Relaxed structures: Ag(111) on LaScO3(100) (orthorhombic perovskite structure)

The metal film is strained to fit the substrate, and the learned potential PET-MAD placed it. DFT then relaxed the substrate's upper half and the film's two nearest planes, with the rest of the film rigid.

The substrate's slab alone (24 La, 72 O and 24 Sc atoms), relaxed in r2SCAN+rVV10:
120
Lattice="0 5.6646 0 -24.2141 0 0 0 0 30.997" pbc="T T F"
O -24.095 0.891 5.5
O -20.298 0.891 5.501
O -16.024 0.891 5.5
O -12.227 0.891 5.501
O -7.952 0.891 5.5
O -4.155 0.891 5.501
O -22.197 3.338 6.114
O -14.126 3.338 6.114
O -6.054 3.338 6.114
La -18.161 0.109 6.211
La -10.09 0.109 6.211
La -2.018 0.109 6.211
Sc -24.113 2.668 6.434
Sc -20.281 2.668 6.433
Sc -16.042 2.668 6.434
Sc -12.209 2.668 6.433
Sc -7.97 2.668 6.434
Sc -4.138 2.668 6.433
O -18.161 2.457 6.499
O -10.089 2.457 6.499
O -2.018 2.457 6.499
La -22.197 5.635 6.536
La -14.126 5.635 6.536
La -6.055 5.635 6.536
O -19.796 4.466 7.526
O -16.525 4.466 7.526
O -11.725 4.466 7.526
O -8.454 4.466 7.526
O -3.653 4.466 7.526
O -0.382 4.466 7.526
O -23.802 1.718 8.153
O -20.59 1.719 8.154
O -15.73 1.718 8.153
O -12.518 1.719 8.154
O -7.659 1.718 8.153
O -4.447 1.719 8.154
La -18.162 2.933 8.971
La -10.09 2.933 8.971
La -2.019 2.933 8.971
O -22.197 5.099 9.076
O -14.125 5.099 9.076
O -6.054 5.099 9.076
Sc -24.192 5.636 9.234
Sc -20.202 5.636 9.233
Sc -16.12 5.636 9.234
Sc -12.13 5.636 9.233
Sc -8.049 5.636 9.234
Sc -4.059 5.636 9.233
O -18.161 0.529 9.326
O -10.089 0.529 9.326
O -2.018 0.529 9.326
La -22.197 2.774 9.602
La -14.125 2.774 9.602
La -6.054 2.774 9.602
O -19.761 3.99 10.446
O -16.56 3.99 10.446
O -11.69 3.99 10.446
O -8.489 3.99 10.446
O -3.618 3.99 10.446
O -0.418 3.99 10.446
O -23.797 1.158 10.974
O -20.596 1.158 10.974
O -15.725 1.158 10.974
O -12.525 1.158 10.974
O -7.654 1.158 10.974
O -4.453 1.158 10.974
La -18.161 5.606 11.819
La -10.09 5.606 11.819
La -2.019 5.606 11.819
O -22.197 3.361 12.096
O -14.126 3.361 12.096
O -6.054 3.361 12.096
Sc -20.156 2.803 12.186
Sc -16.166 2.803 12.186
Sc -12.085 2.803 12.186
Sc -8.095 2.803 12.186
Sc -4.013 2.803 12.186
Sc -0.024 2.803 12.186
O -18.161 2.267 12.344
O -10.09 2.267 12.344
O -2.019 2.267 12.344
La -22.196 0.102 12.449
La -14.125 0.102 12.449
La -6.053 0.102 12.449
O -16.556 4.549 13.267
O -8.485 4.549 13.267
O -0.414 4.549 13.267
O -19.768 4.551 13.266
O -11.697 4.551 13.266
O -3.626 4.551 13.266
O -23.833 1.632 13.892
O -20.561 1.633 13.892
O -15.762 1.632 13.892
O -12.49 1.633 13.892
O -7.69 1.632 13.892
O -4.419 1.633 13.892
La -18.16 2.802 14.883
La -10.089 2.802 14.883
La -2.018 2.802 14.883
O -22.197 5.29 14.921
O -14.126 5.29 14.921
O -6.054 5.29 14.921
Sc -20.077 5.5 14.987
Sc -16.245 5.5 14.986
Sc -12.006 5.5 14.987
Sc -8.174 5.5 14.986
Sc -3.935 5.5 14.987
Sc -0.102 5.5 14.986
La -22.196 2.941 15.206
La -14.125 2.941 15.206
La -6.054 2.941 15.206
O -18.161 0.505 15.306
O -10.09 0.505 15.306
O -2.018 0.505 15.306
O -20.059 3.723 15.918
O -16.262 3.723 15.918
O -11.988 3.723 15.918
O -8.191 3.723 15.918
O -3.917 3.723 15.918
O -0.119 3.723 15.918

The strained film alone (80 Ag atoms), relaxed in r2SCAN+rVV10:
80
Lattice="0 5.6646 0 -24.2141 0 0 0 0 30.997" pbc="T T F"
Ag -22.213 0.653 18.089
Ag -17.37 0.653 18.089
Ag -12.528 0.653 18.089
Ag -7.685 0.653 18.089
Ag -2.842 0.653 18.089
Ag -19.792 2.069 18.089
Ag -14.949 2.069 18.089
Ag -10.106 2.069 18.089
Ag -5.263 2.069 18.089
Ag -0.421 2.069 18.089
Ag -22.213 3.485 18.089
Ag -17.37 3.485 18.089
Ag -12.528 3.485 18.089
Ag -7.685 3.485 18.089
Ag -2.842 3.485 18.089
Ag -19.792 4.901 18.089
Ag -14.949 4.901 18.089
Ag -10.106 4.901 18.089
Ag -5.263 4.901 18.089
Ag -0.421 4.901 18.089
Ag -20.585 0.653 20.481
Ag -15.742 0.653 20.481
Ag -10.899 0.653 20.481
Ag -6.056 0.653 20.481
Ag -1.213 0.653 20.481
Ag -23.006 2.069 20.481
Ag -18.163 2.069 20.481
Ag -13.32 2.069 20.481
Ag -8.478 2.069 20.481
Ag -3.635 2.069 20.481
Ag -20.585 3.485 20.481
Ag -15.742 3.485 20.481
Ag -10.899 3.485 20.481
Ag -6.056 3.485 20.481
Ag -1.213 3.485 20.481
Ag -23.006 4.901 20.481
Ag -18.163 4.901 20.481
Ag -13.32 4.901 20.481
Ag -8.478 4.901 20.481
Ag -3.635 4.901 20.481
Ag -23.819 0.654 22.854
Ag -18.976 0.654 22.854
Ag -14.133 0.654 22.854
Ag -9.29 0.654 22.854
Ag -4.448 0.654 22.854
Ag -21.398 2.07 22.854
Ag -16.555 2.07 22.854
Ag -11.712 2.07 22.854
Ag -6.869 2.07 22.854
Ag -2.026 2.07 22.854
Ag -23.819 3.486 22.854
Ag -18.976 3.486 22.854
Ag -14.133 3.486 22.854
Ag -9.29 3.486 22.854
Ag -4.448 3.486 22.854
Ag -21.398 4.902 22.854
Ag -16.555 4.902 22.854
Ag -11.712 4.902 22.854
Ag -6.869 4.902 22.854
Ag -2.026 4.902 22.854
Ag -22.205 0.654 25.207
Ag -17.362 0.654 25.207
Ag -12.519 0.654 25.207
Ag -7.676 0.654 25.207
Ag -2.833 0.654 25.207
Ag -19.783 2.07 25.207
Ag -14.94 2.07 25.207
Ag -10.098 2.07 25.207
Ag -5.255 2.07 25.207
Ag -0.412 2.07 25.207
Ag -22.205 3.486 25.207
Ag -17.362 3.486 25.207
Ag -12.519 3.486 25.207
Ag -7.676 3.486 25.207
Ag -2.833 3.486 25.207
Ag -19.783 4.902 25.207
Ag -14.94 4.902 25.207
Ag -10.098 4.902 25.207
Ag -5.255 4.902 25.207
Ag -0.412 4.902 25.207
